Relaxed structures: Ibam Ba2ZnAs2(110) on R-3m RbLaO2(0001)

2 cells of Ba2ZnAs2(110) on 8 of RbLaO2(0001), with [001] along [1-100]; the film is strained by −1.4% and −1.5% in the plane and +1.5% along its normal. The learned potential PET-MAD placed the film on the substrate, for up to three pairs of terminations. DFT then relaxed up to 6 Å on each side of the interface, with the rest of the substrate held and the rest of the film rigid, and the same atoms of each slab alone.

The interface (32 As, 32 Ba, 24 La, 48 O, 24 Rb and 16 Zn atoms), relaxed in r2SCAN+rVV10:
176
Lattice="-5.5835 -3.2237 0 7.4447 -12.8946 0 0 0 57.6" pbc="T T F"
Rb 3.526 -13.009 6.758
Rb 1.665 -9.785 6.758
Rb -0.196 -6.561 6.758
Rb -2.057 -3.338 6.758
O 3.605 -10.812 8.527
O 1.744 -7.588 8.527
O -0.117 -4.365 8.527
O -1.979 -1.141 8.527
O 1.913 -13.938 8.719
O 0.052 -10.715 8.719
O -1.809 -7.491 8.719
O -3.67 -4.267 8.719
La 5.581 -11.818 9.652
La 3.72 -8.594 9.652
La 1.859 -5.37 9.652
La -0.002 -2.147 9.652
La 3.703 -15.052 9.886
La 1.842 -11.828 9.886
La -0.02 -8.604 9.886
La -1.881 -5.38 9.886
O 5.517 -9.71 10.945
O 3.656 -6.487 10.945
O 1.795 -3.263 10.945
O -0.067 -0.039 10.945
O 3.762 -12.87 11.027
O 1.901 -9.647 11.027
O 0.04 -6.423 11.027
O -1.822 -3.199 11.027
Rb 1.861 -13.969 12.999
Rb 0 -10.745 12.999
Rb 3.722 -10.745 12.999
Rb -1.861 -7.522 12.999
Rb 1.861 -7.522 12.999
Rb -3.722 -4.298 12.999
Rb 0 -4.298 12.999
Rb -1.861 -1.075 12.999
O 1.861 -11.82 15.052
O 5.583 -11.82 15.052
O 0 -8.596 15.052
O 3.722 -8.596 15.052
O -1.861 -5.373 15.052
O 1.861 -5.373 15.052
O -3.722 -2.149 15.052
O 0 -2.149 15.052
La 3.722 -12.895 16.244
La 1.861 -9.671 16.244
La 5.584 -9.671 16.244
La 0 -6.447 16.244
La 3.722 -6.447 16.244
La -1.861 -3.224 16.244
La 1.861 -3.224 16.244
La 0 0 16.244
O 1.861 -13.969 17.435
O 0 -10.745 17.435
O 3.722 -10.745 17.435
O -1.861 -7.522 17.435
O 1.861 -7.522 17.435
O -3.722 -4.298 17.435
O 0 -4.298 17.435
O -1.861 -1.075 17.435
Rb 1.861 -11.82 19.489
Rb 5.583 -11.82 19.489
Rb 0 -8.596 19.489
Rb 3.722 -8.596 19.489
Rb -1.861 -5.373 19.489
Rb 1.861 -5.373 19.489
Rb -3.722 -2.149 19.489
Rb 0 -2.149 19.489
O 3.708 -6.475 21.542
O -5.562 -3.246 21.524
O 0.02 -12.879 21.584
O 3.765 -12.875 21.559
O 1.871 -9.678 21.601
O -0.011 -6.419 21.582
O -1.843 -3.258 21.58
O 1.778 -3.259 21.561
La 1.891 -13.936 22.677
La 5.585 -13.94 22.712
La -1.883 -7.569 22.679
La 1.866 -7.577 22.729
La -3.737 -4.29 22.739
La 0.019 -10.753 22.792
La -0.043 -4.312 22.756
La 3.784 -10.727 22.897
O 5.682 -11.877 23.8
O 3.693 -8.544 23.825
O -0.051 -8.603 23.909
O -3.728 -2.161 23.855
O -1.984 -5.518 23.974
O 1.905 -11.836 24.062
O 1.854 -5.248 24.065
O 0.097 -2.19 24.106
Rb 0.113 -6.549 25.775
Ba -3.725 -6.434 25.82
Rb 1.782 -15.182 25.866
Rb 3.859 -6.948 26.02
Rb -2.083 -2.158 26.07
Ba 2.082 -11.384 26.565
As 4.729 -9.849 27.722
As -1.931 -4.827 27.896
As 2.228 -5.401 28.745
As 3.15 -13.572 28.973
Zn 0.075 -4.176 29.036
Ba 6.23 -12.513 29.108
Ba -0.257 -7.503 29.144
Zn 0.84 -12.609 29.484
Zn 3.486 -11.1 29.579
Zn -3.07 -6.243 29.59
As 1.198 -10.225 30.183
As 0.295 -2.154 30.401
Ba 3.665 -8.04 30.552
Ba -2.766 -3.291 30.717
As 5.229 -10.842 31.588
As -1.34 -6.165 31.711
Ba 2.444 -12.566 32.42
Ba 1.513 -4.507 32.42
Ba 0.202 -8.698 33.143
Ba -0.729 -0.639 33.143
As 3.007 -7.094 33.987
As -3.507 -2.259 33.987
Ba 4.649 -9.946 34.834
Ba -1.866 -5.111 34.834
As 1.492 -10.946 35.282
As 0.561 -2.887 35.282
Zn -0.851 -10.097 35.89
Zn 1.947 -8.489 35.887
Zn -4.567 -3.654 35.887
Zn -1.782 -2.037 35.89
As 6.123 -12.474 36.493
As -0.391 -7.639 36.493
Ba 2.959 -13.479 36.947
Ba 2.028 -5.42 36.947
As 3.675 -8.265 37.789
As -2.839 -3.43 37.789
Ba 0.897 -9.887 38.637
Ba -0.033 -1.828 38.637
Ba 5.169 -10.855 39.359
Ba -1.345 -6.019 39.359
As 2.391 -12.475 40.204
As 1.461 -4.415 40.204
Ba 3.102 -7.268 41.051
Ba -3.412 -2.432 41.051
As 6.459 -13.103 41.499
As -0.055 -8.267 41.499
Zn 1.331 -13.87 42.104
Zn 4.116 -12.253 42.106
Zn -2.398 -7.418 42.106
Zn 0.4 -5.81 42.104
As 4.576 -9.795 42.71
As -1.938 -4.96 42.71
Ba 1.412 -10.8 43.163
Ba 0.482 -2.741 43.163
As 3.059 -13.646 44.006
As 2.128 -5.586 44.006
Ba 5.865 -12.044 44.853
Ba -0.649 -7.208 44.853
Ba 3.623 -8.176 45.576
Ba -2.892 -3.341 45.576
As 0.846 -9.807 46.389
As -0.084 -1.748 46.389
Ba 2.535 -12.74 47.359
Ba 1.605 -4.681 47.359
As 4.945 -10.462 47.746
As -1.569 -5.626 47.746
Zn -0.149 -11.209 48.246
Zn 2.557 -9.648 48.246
Zn -3.957 -4.812 48.246
Zn -1.08 -3.15 48.246
As 3.075 -7.215 48.902
As -3.439 -2.38 48.902
Ba 6.43 -13.045 49.342
Ba -0.084 -8.209 49.342
As 1.513 -10.96 50.173
As 0.583 -2.901 50.173
Ba 4.3 -9.34 50.86
Ba -2.214 -4.505 50.86

The strained slab of Ibam Ba2ZnAs2(110) alone (32 As, 32 Ba and 16 Zn atoms), relaxed in r2SCAN+rVV10:
80
Lattice="-5.5835 -3.2237 0 7.4447 -12.8946 0 0 0 38.4" pbc="T T F"
Ba 1.752 -11.404 7.352
Ba 0.823 -3.347 7.352
As 4.543 -9.79 8.03
As -1.972 -4.953 8.03
Ba 6.14 -12.556 8.867
Ba -0.377 -7.719 8.873
As 2.993 -13.553 9.3
As 2.062 -5.493 9.303
Zn 0.64 -12.778 9.946
Zn 3.5 -11.128 9.945
Zn -3.017 -6.289 9.946
Zn -0.292 -4.717 9.946
As 1.109 -10.29 10.454
As 0.177 -2.23 10.455
Ba 3.534 -8.046 10.817
Ba -2.981 -3.208 10.82
As 5.211 -10.948 11.818
As -1.305 -6.11 11.819
Ba 2.437 -12.588 12.625
Ba 1.506 -4.529 12.625
Ba 0.195 -8.72 13.347
Ba -0.736 -0.661 13.347
As 3 -7.116 14.192
As -3.514 -2.28 14.192
Ba 4.641 -9.968 15.039
Ba -1.873 -5.132 15.039
As 1.485 -10.967 15.487
As 0.554 -2.908 15.487
Zn -0.858 -10.118 16.094
Zn 1.94 -8.511 16.091
Zn -4.574 -3.675 16.091
Zn -1.789 -2.059 16.094
As 6.116 -12.495 16.698
As -0.398 -7.66 16.698
Ba 2.952 -13.501 17.151
Ba 2.021 -5.441 17.151
As 3.668 -8.287 17.993
As -2.846 -3.451 17.993
Ba 0.89 -9.909 18.841
Ba -0.04 -1.85 18.841
Ba 5.162 -10.876 19.564
Ba -1.352 -6.041 19.564
As 2.384 -12.496 20.409
As 1.454 -4.437 20.409
Ba 3.095 -7.289 21.255
Ba -3.419 -2.453 21.255
As 6.452 -13.124 21.703
As -0.062 -8.289 21.703
Zn 1.324 -13.891 22.308
Zn 4.109 -12.275 22.311
Zn -2.405 -7.439 22.311
Zn 0.393 -5.832 22.308
As 4.569 -9.817 22.914
As -1.945 -4.981 22.914
Ba 1.405 -10.822 23.368
Ba 0.475 -2.763 23.368
As 3.052 -13.667 24.21
As 2.121 -5.608 24.21
Ba 5.858 -12.065 25.058
Ba -0.656 -7.23 25.058
Ba 3.616 -8.197 25.78
Ba -2.899 -3.362 25.78
As 0.84 -9.829 26.593
As -0.091 -1.769 26.593
Ba 2.528 -12.761 27.563
Ba 1.598 -4.702 27.563
As 4.938 -10.483 27.951
As -1.576 -5.648 27.951
Zn -0.156 -11.231 28.45
Zn 2.55 -9.669 28.45
Zn -3.964 -4.834 28.45
Zn -1.087 -3.172 28.45
As 3.068 -7.237 29.106
As -3.446 -2.401 29.106
Ba 6.423 -13.066 29.546
Ba -0.091 -8.231 29.546
As 1.506 -10.981 30.377
As 0.576 -2.922 30.377
Ba 4.293 -9.362 31.064
Ba -2.221 -4.526 31.064
